Relaxed structures from a DFT study of O at the coincidence interface of Al(111) with Ti-terminated TiN(111)

They can include metastable forms and reference structures, such as a clean host or a free molecule. Learned potentials proposed many of the starting structures, and made any amorphous part.

A periodic cell (Al77N36OTi48), relaxed in r2SCAN with the first 37 atoms held:
162
Lattice="9.8873 2.4465 0 -7.0623 7.3394 0 0 0 23.5013" pbc="T T T"
N 0.51 1.651 18.989
N 8.289 2.084 19.009
N -2.309 2.472 18.959
N 5.453 2.889 18.996
N 2.589 3.69 18.996
N -0.232 4.516 18.959
N -3.041 5.292 18.959
N 4.726 5.708 18.989
N -5.85 6.094 19.009
N 1.867 6.548 19.009
N -0.931 7.368 18.989
N -3.736 8.148 18.996
Ti -0.648 2.906 20.138
Ti -3.495 3.637 20.138
Ti -1.439 5.737 20.138
Ti 3.514 6.868 20.136
Ti -6.95 7.361 20.136
Ti 0.68 7.838 20.136
Ti 4.964 1.277 20.159
Ti 2.175 2.038 20.159
Ti 7.121 3.331 20.173
Ti 4.229 4.073 20.159
Ti 1.371 4.913 20.173
Ti -4.187 6.482 20.173
Al 6.525 2.104 22.445
Al 3.789 2.462 22.415
Al 0.879 2.618 22.442
Al 5.379 4.905 22.442
Al 2.732 5.011 22.445
Al -1.953 7.204 22.442
Al -4.951 7.612 22.445
Al -1.913 2.465 22.463
Al -0.424 4.862 22.463
Al -3.245 4.953 22.463
Al 9.144 2.446 22.593
Al 1.126 7.108 22.593
Al 3.923 7.619 22.593
Al -0.494 1.717 1.291
Al 2.332 1.748 1.277
Al 5.147 1.71 1.284
Al 6.574 4.144 1.284
Al -1.885 4.17 1.28
Al 0.972 4.172 1.263
Al 3.778 4.161 1.291
Al -3.329 6.645 1.261
Al -0.468 6.601 1.291
Al 5.183 6.639 1.3
Al -6.155 6.662 1.341
Al 0.894 9.022 1.348
Al 2.398 6.61 1.356
Al 0.917 0.976 3.614
Al 3.72 0.978 3.595
Al -0.502 3.406 3.567
Al 2.317 3.409 3.598
Al 5.127 3.411 3.586
Al 7.957 3.409 3.584
Al 0.904 5.847 3.592
Al -4.73 5.876 3.59
Al -1.931 5.866 3.568
Al 3.744 5.854 3.608
Al 6.544 5.86 3.559
Al -0.535 8.305 3.603
Al 2.324 8.31 3.62
Al -1.987 2.678 5.834
Al 0.88 2.688 5.903
Al 3.708 2.662 5.939
Al 6.504 2.659 5.88
Al 9.351 2.662 5.879
Al -3.371 5.107 5.902
Al -0.557 5.1 5.875
Al 2.304 5.095 5.89
Al 5.119 5.094 5.904
Al -1.971 7.547 5.908
Al 0.861 7.535 5.863
Al 3.723 7.531 5.886
Al -4.778 7.568 5.952
Al -0.741 1.958 8.076
Al 2.311 6.789 8.116
Al 0.824 9.194 8.097
Al 5.128 1.816 8.238
Al -1.971 4.335 8.241
Al 6.459 4.31 8.225
Al 0.901 4.381 8.182
Al 3.727 4.367 8.245
Al -0.528 6.718 8.151
Al -6.257 6.799 8.19
Al 5.122 6.826 8.235
Al 2.358 1.966 8.268
Al -3.394 6.779 8.252
O 0.729 1.266 8.95
Al -2.297 2.465 10.628
Al 2.572 3.67 10.635
Al -0.265 4.489 10.623
Al -3.013 5.288 10.624
Al 4.718 5.675 10.643
Al -3.612 8.189 10.645
Al 5.516 2.938 10.651
Al 1.855 6.485 10.687
Al -0.897 7.407 10.665
Al 4.061 8.388 10.669
Al 1.251 9.344 10.697
Al 0.533 1.55 10.758
Ti 2.166 2.041 12.849
Ti 4.986 1.24 12.872
Ti -0.673 2.854 12.852
Ti 7.098 3.268 12.879
Ti -3.5 3.671 12.861
Ti 4.262 4.079 12.861
Ti 1.439 4.888 12.869
Ti -1.377 5.716 12.863
Ti -4.2 6.534 12.853
Ti 3.558 6.92 12.884
Ti -7.024 7.325 12.871
Ti 0.738 7.751 12.88
N -1.137 1.225 14.027
N 6.628 1.641 14.04
N 3.801 2.453 14.038
N 0.973 3.259 14.027
N -1.851 4.082 14.022
N 5.914 4.49 14.029
N -4.677 4.898 14.024
N 3.084 5.297 14.038
N 0.265 6.12 14.033
N -2.556 6.94 14.026
N -5.377 7.75 14.027
N 2.385 8.152 14.04
Ti 0.504 1.637 15.238
Ti -2.32 2.452 15.241
Ti 5.447 2.864 15.25
Ti 2.619 3.675 15.245
Ti -0.207 4.494 15.24
Ti -3.034 5.307 15.237
Ti 4.738 5.712 15.245
Ti -5.853 6.119 15.245
Ti -0.913 7.349 15.246
Ti -3.737 8.16 15.243
Ti 1.213 9.386 15.25
Ti 1.91 6.531 15.251
N 4.972 1.238 16.514
N 2.15 2.044 16.512
N -0.674 2.863 16.501
N 7.094 3.277 16.51
N -3.506 3.677 16.5
N 4.259 4.086 16.514
N 1.434 4.902 16.509
N -1.388 5.721 16.501
N -4.207 6.529 16.507
N 3.554 6.938 16.513
N -7.027 7.347 16.512
N 0.733 7.763 16.515
Ti -1.143 1.233 17.78
Ti 6.622 1.657 17.78
Ti 3.791 2.459 17.779
Ti 0.969 3.27 17.774
Ti -1.859 4.091 17.764
Ti 5.906 4.498 17.777
Ti -4.691 4.9 17.781
Ti 3.071 5.311 17.779
Ti 0.259 6.138 17.782
Ti -2.564 6.949 17.776
Ti -5.382 7.748 17.777
Ti 2.379 8.167 17.785

A periodic cell (Al77N36OTi48), relaxed in r2SCAN with the first 37 atoms held:
162
Lattice="9.8873 2.4465 0 -7.0623 7.3394 0 0 0 23.5013" pbc="T T T"
N 0.51 1.651 18.989
N 8.289 2.084 19.009
N -2.309 2.472 18.959
N 5.453 2.889 18.996
N 2.589 3.69 18.996
N -0.232 4.516 18.959
N -3.041 5.292 18.959
N 4.726 5.708 18.989
N -5.85 6.094 19.009
N 1.867 6.548 19.009
N -0.931 7.368 18.989
N -3.736 8.148 18.996
Ti -0.648 2.906 20.138
Ti -3.495 3.637 20.138
Ti -1.439 5.737 20.138
Ti 3.514 6.868 20.136
Ti -6.95 7.361 20.136
Ti 0.68 7.838 20.136
Ti 4.964 1.277 20.159
Ti 2.175 2.038 20.159
Ti 7.121 3.331 20.173
Ti 4.229 4.073 20.159
Ti 1.371 4.913 20.173
Ti -4.187 6.482 20.173
Al 6.525 2.104 22.445
Al 3.789 2.462 22.415
Al 0.879 2.618 22.442
Al 5.379 4.905 22.442
Al 2.732 5.011 22.445
Al -1.953 7.204 22.442
Al -4.951 7.612 22.445
Al -1.913 2.465 22.463
Al -0.424 4.862 22.463
Al -3.245 4.953 22.463
Al 9.144 2.446 22.593
Al 1.126 7.108 22.593
Al 3.923 7.619 22.593
Al -0.498 1.618 1.294
Al 2.341 1.64 1.286
Al 5.153 1.597 1.281
Al 6.571 4.029 1.27
Al -1.893 4.069 1.284
Al 0.974 4.067 1.273
Al 3.787 4.051 1.284
Al -3.326 6.536 1.27
Al -0.463 6.498 1.288
Al 2.407 6.497 1.346
Al 5.18 6.526 1.293
Al -6.149 6.559 1.35
Al 0.903 8.915 1.34
Al 0.92 0.795 3.609
Al -0.492 3.228 3.574
Al 2.336 3.217 3.598
Al 5.148 3.222 3.586
Al 7.96 3.23 3.587
Al -4.718 5.687 3.588
Al -1.904 5.685 3.572
Al 0.922 5.662 3.594
Al 3.754 5.654 3.605
Al 6.563 5.667 3.567
Al -3.317 8.13 3.596
Al -0.51 8.119 3.6
Al 2.324 8.123 3.612
Al -1.929 2.41 5.894
Al 0.897 2.404 5.912
Al 3.727 2.391 5.935
Al 6.532 2.4 5.897
Al 9.349 2.416 5.878
Al -3.32 4.844 5.884
Al -0.516 4.838 5.887
Al 2.325 4.813 5.897
Al 5.148 4.831 5.908
Al -4.757 7.302 5.887
Al -1.934 7.293 5.904
Al 0.888 7.279 5.869
Al 3.735 7.285 5.866
Al 2.358 6.439 8.105
Al -6.224 6.479 8.107
Al 0.847 8.846 8.14
Al -0.601 1.553 8.21
Al 2.232 1.57 8.23
Al -1.922 4.019 8.25
Al 0.922 3.988 8.225
Al 6.522 4.017 8.229
Al -0.471 6.387 8.175
Al -3.386 6.468 8.175
Al 5.165 6.519 8.16
Al 5.104 1.517 8.253
Al 3.775 4.027 8.253
O 5.03 1.348 10.203
Al 0.51 1.646 10.643
Al -2.269 2.523 10.618
Al 5.496 3.122 10.648
Al 2.526 3.698 10.639
Al -0.238 4.523 10.622
Al -3.017 5.289 10.622
Al -0.766 7.337 10.647
Al -3.819 8.096 10.611
Al 8.336 2.137 10.674
Al 4.669 5.766 10.656
Al 1.903 6.559 10.684
Al 4.027 8.528 10.678
Ti 0.043 0.034 12.877
Ti 4.976 1.27 12.866
Ti 2.157 2.069 12.854
Ti -0.674 2.888 12.865
Ti 7.093 3.299 12.869
Ti -3.511 3.698 12.861
Ti 4.251 4.112 12.86
Ti 1.432 4.931 12.87
Ti -1.387 5.753 12.855
Ti -4.198 6.558 12.854
Ti 3.555 6.964 12.882
Ti 0.738 7.793 12.873
N 1.686 0.435 14.03
N -1.142 1.255 14.03
N 6.616 1.668 14.037
N 3.798 2.474 14.036
N 0.972 3.291 14.027
N -1.857 4.109 14.019
N 5.908 4.515 14.028
N -4.681 4.922 14.029
N 3.079 5.331 14.037
N 0.26 6.154 14.027
N -2.556 6.974 14.03
N 2.385 8.188 14.039
Ti 3.322 0.843 15.243
Ti 0.502 1.66 15.243
Ti 8.272 2.07 15.247
Ti -2.325 2.474 15.24
Ti 5.443 2.886 15.246
Ti 2.614 3.699 15.243
Ti -0.21 4.517 15.24
Ti -3.035 5.326 15.236
Ti 4.734 5.733 15.245
Ti -5.856 6.141 15.247
Ti 1.907 6.556 15.249
Ti -0.914 7.372 15.243
N 0.033 0.022 16.512
N 4.97 1.253 16.515
N 2.149 2.059 16.512
N -0.676 2.878 16.5
N 7.092 3.291 16.508
N -3.508 3.69 16.5
N 4.257 4.1 16.513
N 1.432 4.918 16.508
N -1.389 5.737 16.5
N -4.209 6.543 16.508
N 3.552 6.952 16.513
N 0.731 7.778 16.514
Ti 1.68 0.416 17.779
Ti -1.144 1.239 17.781
Ti 6.622 1.663 17.778
Ti 3.791 2.466 17.779
Ti 0.968 3.277 17.775
Ti -1.86 4.096 17.764
Ti 5.904 4.504 17.776
Ti -4.692 4.906 17.78
Ti 3.07 5.318 17.779
Ti 0.258 6.144 17.781
Ti -2.565 6.955 17.774
Ti 2.378 8.174 17.785

A periodic cell (Al77N36OTi48), relaxed in r2SCAN with the first 37 atoms held:
162
Lattice="9.8873 2.4465 0 -7.0623 7.3394 0 0 0 23.5013" pbc="T T T"
N 0.51 1.651 18.989
N 8.289 2.084 19.009
N -2.309 2.472 18.959
N 5.453 2.889 18.996
N 2.589 3.69 18.996
N -0.232 4.516 18.959
N -3.041 5.292 18.959
N 4.726 5.708 18.989
N -5.85 6.094 19.009
N 1.867 6.548 19.009
N -0.931 7.368 18.989
N -3.736 8.148 18.996
Ti -0.648 2.906 20.138
Ti -3.495 3.637 20.138
Ti -1.439 5.737 20.138
Ti 3.514 6.868 20.136
Ti -6.95 7.361 20.136
Ti 0.68 7.838 20.136
Ti 4.964 1.277 20.159
Ti 2.175 2.038 20.159
Ti 7.121 3.331 20.173
Ti 4.229 4.073 20.159
Ti 1.371 4.913 20.173
Ti -4.187 6.482 20.173
Al 6.525 2.104 22.445
Al 3.789 2.462 22.415
Al 0.879 2.618 22.442
Al 5.379 4.905 22.442
Al 2.732 5.011 22.445
Al -1.953 7.204 22.442
Al -4.951 7.612 22.445
Al -1.913 2.465 22.463
Al -0.424 4.862 22.463
Al -3.245 4.953 22.463
Al 9.144 2.446 22.593
Al 1.126 7.108 22.593
Al 3.923 7.619 22.593
Al 5.18 1.639 1.276
Al -0.469 1.652 1.292
Al 2.368 1.678 1.273
Al -1.864 4.102 1.289
Al 0.992 4.104 1.263
Al 3.812 4.093 1.275
Al 6.6 4.073 1.27
Al -0.443 6.534 1.29
Al 2.431 6.537 1.345
Al -6.124 6.595 1.348
Al -3.298 6.57 1.264
Al 5.209 6.56 1.294
Al 0.926 8.951 1.347
Al 0.965 0.859 3.598
Al -0.446 3.286 3.576
Al 2.371 3.286 3.573
Al 5.193 3.294 3.573
Al 8.003 3.296 3.588
Al -4.675 5.75 3.589
Al -1.864 5.743 3.575
Al 0.962 5.719 3.59
Al 3.797 5.726 3.599
Al 6.605 5.732 3.577
Al -3.274 8.188 3.575
Al -0.468 8.178 3.594
Al 2.372 8.184 3.606
Al 3.782 2.485 5.844
Al -1.87 2.497 5.897
Al 0.951 2.483 5.92
Al 6.599 2.478 5.893
Al 9.417 2.499 5.864
Al -3.269 4.923 5.898
Al -0.47 4.919 5.897
Al 2.378 4.929 5.895
Al 5.193 4.933 5.915
Al -4.696 7.382 5.893
Al -1.87 7.375 5.918
Al 0.95 7.357 5.863
Al 3.8 7.379 5.866
O 3.781 2.484 7.734
Al -6.144 6.587 8.111
Al 2.409 6.583 8.11
Al 0.951 8.967 8.104
Al -0.556 1.653 8.209
Al 0.956 4.108 8.235
Al 6.602 4.12 8.232
Al -0.394 6.485 8.203
Al -3.277 6.563 8.237
Al 5.226 6.657 8.21
Al 5.292 1.541 8.329
Al 2.209 1.651 8.335
Al -1.871 4.115 8.262
Al 3.833 4.263 8.33
Al -2.278 2.501 10.633
Al 5.486 2.956 10.641
Al 2.515 3.693 10.64
Al -0.271 4.537 10.634
Al -3.037 5.264 10.634
Al -3.7 8.103 10.642
Al 0.521 1.605 10.662
Al 8.312 2.108 10.673
Al 4.674 5.727 10.659
Al -5.84 6.069 10.673
Al 1.837 6.561 10.674
Al -0.893 7.415 10.659
Ti 0.029 0.019 12.873
Ti 4.967 1.257 12.867
Ti 2.147 2.056 12.867
Ti -0.681 2.876 12.865
Ti 7.083 3.292 12.862
Ti -3.515 3.691 12.864
Ti 4.248 4.098 12.866
Ti 1.429 4.914 12.861
Ti -1.391 5.737 12.864
Ti -4.211 6.547 12.861
Ti 3.545 6.951 12.873
Ti 0.728 7.78 12.873
N 1.675 0.424 14.033
N -1.152 1.244 14.028
N 6.615 1.66 14.033
N 3.788 2.468 14.036
N 0.967 3.28 14.028
N -1.862 4.099 14.022
N 5.902 4.506 14.028
N -4.689 4.912 14.028
N 3.075 5.32 14.033
N 0.257 6.141 14.028
N -2.566 6.958 14.028
N 2.376 8.176 14.035
Ti 3.319 0.836 15.247
Ti 0.496 1.651 15.244
Ti 8.265 2.061 15.245
Ti -2.33 2.465 15.24
Ti 5.437 2.876 15.246
Ti 2.611 3.69 15.247
Ti -0.214 4.508 15.241
Ti -3.04 5.32 15.24
Ti 4.728 5.727 15.244
Ti -5.863 6.133 15.245
Ti 1.902 6.547 15.245
Ti -0.92 7.363 15.244
N 0.029 0.016 16.512
N 4.968 1.247 16.513
N 2.145 2.054 16.513
N -0.68 2.873 16.501
N 7.088 3.285 16.508
N -3.512 3.685 16.501
N 4.255 4.095 16.513
N 1.429 4.913 16.508
N -1.392 5.732 16.501
N -4.213 6.537 16.508
N 3.548 6.947 16.512
N 0.728 7.773 16.512
Ti -1.146 1.237 17.78
Ti 6.62 1.661 17.779
Ti 3.789 2.463 17.78
Ti 0.967 3.275 17.776
Ti -1.861 4.094 17.764
Ti 5.903 4.502 17.776
Ti -4.693 4.903 17.78
Ti 3.068 5.316 17.779
Ti 0.257 6.142 17.781
Ti -2.566 6.953 17.775
Ti -5.384 7.753 17.779
Ti 2.376 8.171 17.785

A periodic cell (Al77N36OTi48), relaxed in r2SCAN with the first 37 atoms held:
162
Lattice="9.8873 2.4465 0 -7.0623 7.3394 0 0 0 23.5013" pbc="T T T"
N 0.51 1.651 18.989
N 8.289 2.084 19.009
N -2.309 2.472 18.959
N 5.453 2.889 18.996
N 2.589 3.69 18.996
N -0.232 4.516 18.959
N -3.041 5.292 18.959
N 4.726 5.708 18.989
N -5.85 6.094 19.009
N 1.867 6.548 19.009
N -0.931 7.368 18.989
N -3.736 8.148 18.996
Ti -0.648 2.906 20.138
Ti -3.495 3.637 20.138
Ti -1.439 5.737 20.138
Ti 3.514 6.868 20.136
Ti -6.95 7.361 20.136
Ti 0.68 7.838 20.136
Ti 4.964 1.277 20.159
Ti 2.175 2.038 20.159
Ti 7.121 3.331 20.173
Ti 4.229 4.073 20.159
Ti 1.371 4.913 20.173
Ti -4.187 6.482 20.173
Al 6.525 2.104 22.445
Al 3.789 2.462 22.415
Al 0.879 2.618 22.442
Al 5.379 4.905 22.442
Al 2.732 5.011 22.445
Al -1.953 7.204 22.442
Al -4.951 7.612 22.445
Al -1.913 2.465 22.463
Al -0.424 4.862 22.463
Al -3.245 4.953 22.463
Al 9.144 2.446 22.593
Al 1.126 7.108 22.593
Al 3.923 7.619 22.593
Al -0.483 1.648 1.29
Al 5.167 1.63 1.282
Al 2.353 1.679 1.281
Al -1.875 4.095 1.283
Al 0.986 4.102 1.267
Al 3.804 4.087 1.287
Al 6.587 4.061 1.274
Al -0.451 6.524 1.291
Al 2.424 6.53 1.343
Al -6.134 6.592 1.343
Al -3.311 6.569 1.266
Al 5.201 6.557 1.297
Al 0.918 8.94 1.342
Al 0.944 0.855 3.604
Al -0.465 3.275 3.565
Al 2.36 3.278 3.6
Al 5.17 3.278 3.599
Al 7.984 3.283 3.583
Al -4.694 5.746 3.586
Al -1.884 5.739 3.564
Al 0.953 5.715 3.586
Al 3.781 5.716 3.608
Al 6.592 5.723 3.573
Al -3.3 8.192 3.587
Al -0.485 8.175 3.597
Al 2.361 8.18 3.606
Al -0.485 4.902 5.835
Al 0.94 7.367 5.849
Al -1.895 2.472 5.884
Al 0.932 2.483 5.921
Al 6.561 2.468 5.916
Al 9.402 2.495 5.88
Al -3.298 4.916 5.866
Al 2.354 4.908 5.907
Al 5.179 4.911 5.922
Al -4.716 7.388 5.897
Al -1.912 7.373 5.869
Al 3.779 7.363 5.884
Al 3.757 2.472 5.957
Al -0.458 6.519 8.047
Al -6.161 6.594 8.123
Al 2.388 6.556 8.13
Al 0.899 8.943 8.133
Al -0.551 1.653 8.214
Al -1.892 4.083 8.169
Al 0.948 4.115 8.212
Al 6.565 4.086 8.22
Al -3.329 6.576 8.172
Al 5.211 6.62 8.204
Al 5.156 1.594 8.286
Al 2.299 1.698 8.28
Al 3.807 4.13 8.264
Al 0.569 1.559 10.646
Al -2.295 2.507 10.623
Al 5.462 2.994 10.624
Al 2.563 3.651 10.626
Al -0.159 4.382 10.642
Al -3.147 5.251 10.595
Al 4.623 5.71 10.646
Al -0.837 7.551 10.615
Al -3.691 8.131 10.632
Al 8.334 2.163 10.669
O -1.365 5.769 10.697
Al 1.861 6.557 10.702
Al 4.005 8.508 10.679
Ti -1.386 5.743 12.824
Ti 0.03 0.021 12.877
Ti 4.966 1.269 12.858
Ti 2.144 2.062 12.863
Ti -0.679 2.865 12.869
Ti 7.082 3.289 12.867
Ti -3.516 3.689 12.862
Ti 4.25 4.101 12.856
Ti 1.443 4.911 12.877
Ti -4.216 6.554 12.863
Ti 3.555 6.954 12.886
Ti 0.737 7.785 12.875
N 1.676 0.427 14.038
N -1.151 1.241 14.034
N 6.615 1.66 14.031
N 3.789 2.471 14.036
N 0.966 3.28 14.03
N -1.857 4.11 14.016
N 5.903 4.508 14.03
N -4.682 4.915 14.027
N 3.082 5.32 14.041
N 0.249 6.141 14.024
N -2.556 6.954 14.022
N 2.379 8.178 14.043
Ti 3.318 0.838 15.241
Ti 0.5 1.652 15.247
Ti 8.265 2.064 15.25
Ti -2.329 2.465 15.237
Ti 5.44 2.877 15.245
Ti 2.612 3.69 15.248
Ti -0.214 4.51 15.237
Ti -3.038 5.321 15.234
Ti 4.729 5.728 15.246
Ti -5.861 6.132 15.25
Ti 1.905 6.549 15.247
Ti -0.918 7.366 15.238
N 0.029 0.017 16.515
N 4.969 1.248 16.511
N 2.147 2.054 16.515
N -0.679 2.874 16.5
N 7.089 3.286 16.509
N -3.509 3.687 16.499
N 4.256 4.096 16.515
N 1.43 4.913 16.508
N -1.391 5.733 16.501
N -4.21 6.538 16.507
N 3.55 6.947 16.515
N 0.727 7.773 16.513
Ti -1.146 1.238 17.781
Ti 6.62 1.662 17.78
Ti 3.789 2.463 17.779
Ti 0.968 3.275 17.777
Ti -1.861 4.095 17.761
Ti 5.904 4.502 17.775
Ti -4.693 4.904 17.781
Ti 3.069 5.317 17.779
Ti 0.256 6.142 17.778
Ti -2.564 6.952 17.772
Ti -5.383 7.753 17.779
Ti 2.377 8.171 17.785

A periodic cell (Al76N36OTi48), relaxed in r2SCAN with the first 37 atoms held:
161
Lattice="9.8873 2.4465 0 -7.0623 7.3394 0 0 0 23.5013" pbc="T T T"
N 0.51 1.651 18.989
N 8.289 2.084 19.009
N -2.309 2.472 18.959
N 5.453 2.889 18.996
N 2.589 3.69 18.996
N -0.232 4.516 18.959
N -3.041 5.292 18.959
N 4.726 5.708 18.989
N -5.85 6.094 19.009
N 1.867 6.548 19.009
N -0.931 7.368 18.989
N -3.736 8.148 18.996
Ti -0.648 2.906 20.138
Ti -3.495 3.637 20.138
Ti -1.439 5.737 20.138
Ti 3.514 6.868 20.136
Ti -6.95 7.361 20.136
Ti 0.68 7.838 20.136
Ti 4.964 1.277 20.159
Ti 2.175 2.038 20.159
Ti 7.121 3.331 20.173
Ti 4.229 4.073 20.159
Ti 1.371 4.913 20.173
Ti -4.187 6.482 20.173
Al 6.525 2.104 22.445
Al 3.789 2.462 22.415
Al 0.879 2.618 22.442
Al 5.379 4.905 22.442
Al 2.732 5.011 22.445
Al -1.953 7.204 22.442
Al -4.951 7.612 22.445
Al -1.913 2.465 22.463
Al -0.424 4.862 22.463
Al -3.245 4.953 22.463
Al 9.144 2.446 22.593
Al 1.126 7.108 22.593
Al 3.923 7.619 22.593
Al -0.526 1.606 1.313
Al 2.328 1.624 1.292
Al 5.137 1.584 1.286
Al 0.937 4.049 1.282
Al 3.766 4.034 1.288
Al 6.553 4.017 1.278
Al -1.911 4.058 1.295
Al -3.338 6.526 1.281
Al -0.485 6.485 1.29
Al 5.16 6.514 1.304
Al 0.881 8.902 1.349
Al -6.172 6.542 1.357
Al 2.374 6.476 1.355
Al 0.873 0.767 3.623
Al -0.53 3.217 3.604
Al 2.291 3.184 3.601
Al 5.105 3.183 3.612
Al 7.918 3.205 3.611
Al 0.885 5.632 3.601
Al 3.717 5.622 3.61
Al 6.534 5.641 3.585
Al -4.755 5.659 3.598
Al -1.939 5.659 3.598
Al -3.355 8.093 3.624
Al -0.552 8.101 3.62
Al 2.281 8.091 3.628
Al -1.97 2.364 5.925
Al 0.828 2.382 5.937
Al 9.314 2.378 5.895
Al -3.364 4.796 5.91
Al 2.259 4.781 5.909
Al 5.1 4.782 5.913
Al 0.853 7.235 5.886
Al 3.705 7.241 5.864
Al -4.814 7.274 5.909
Al 6.487 2.345 5.958
Al 3.662 2.351 5.96
Al -0.569 4.84 5.954
Al -1.996 7.22 5.959
Al 2.321 6.378 8.089
Al 3.6 8.872 8.125
Al 0.847 4.001 8.234
Al 6.476 3.965 8.239
Al -3.538 6.428 8.223
Al 5.099 6.434 8.156
Al 0.756 8.627 8.214
Al -0.687 1.44 8.259
Al 4.932 1.473 8.272
Al 2.136 1.573 8.275
Al -1.937 4.041 8.282
Al 3.713 3.976 8.261
O -0.736 7.858 8.931
Al -2.304 2.496 10.617
Al 5.367 2.993 10.643
Al 2.524 3.712 10.649
Al -0.238 4.504 10.643
Al -2.988 5.289 10.624
Al -3.713 8.161 10.636
Al 0.538 1.655 10.654
Al 8.429 2.178 10.661
Al 4.684 5.724 10.66
Al -5.78 6.112 10.685
Al 1.928 6.599 10.679
Al -0.857 7.396 10.66
Ti 4.975 1.273 12.83
Ti 7.089 3.3 12.849
Ti -1.375 5.749 12.836
Ti 0.749 7.799 12.849
Ti 0.05 0.042 12.884
Ti 2.157 2.073 12.861
Ti -0.67 2.891 12.863
Ti -3.502 3.71 12.858
Ti 4.257 4.12 12.871
Ti 1.442 4.931 12.874
Ti -4.194 6.562 12.868
Ti 3.562 6.969 12.876
N 1.691 0.439 14.036
N -1.145 1.256 14.024
N 6.623 1.669 14.014
N 3.799 2.481 14.031
N 0.975 3.294 14.029
N -1.85 4.115 14.018
N 5.915 4.519 14.022
N -4.675 4.926 14.029
N 3.085 5.336 14.037
N 0.266 6.159 14.016
N -2.549 6.97 14.018
N 2.389 8.191 14.032
Ti 3.33 0.848 15.241
Ti 0.505 1.663 15.246
Ti 8.272 2.071 15.24
Ti -2.322 2.474 15.236
Ti 5.447 2.884 15.237
Ti 2.617 3.701 15.248
Ti -0.207 4.521 15.237
Ti -3.029 5.329 15.236
Ti 4.737 5.737 15.243
Ti -5.853 6.143 15.248
Ti 1.91 6.561 15.243
Ti -0.911 7.375 15.227
N 0.033 0.023 16.511
N 4.975 1.254 16.509
N 2.151 2.06 16.512
N -0.675 2.881 16.499
N 7.093 3.291 16.504
N -3.505 3.692 16.499
N 4.262 4.101 16.512
N 1.434 4.921 16.506
N -1.386 5.74 16.497
N -4.206 6.545 16.506
N 3.553 6.953 16.512
N 0.732 7.78 16.508
Ti 1.682 0.417 17.778
Ti -1.144 1.24 17.78
Ti 6.622 1.664 17.775
Ti 3.792 2.467 17.778
Ti 0.969 3.278 17.776
Ti -1.859 4.096 17.762
Ti 5.905 4.504 17.774
Ti -4.691 4.906 17.781
Ti 3.071 5.319 17.779
Ti 0.258 6.145 17.778
Ti -2.562 6.955 17.772
Ti 2.379 8.175 17.784
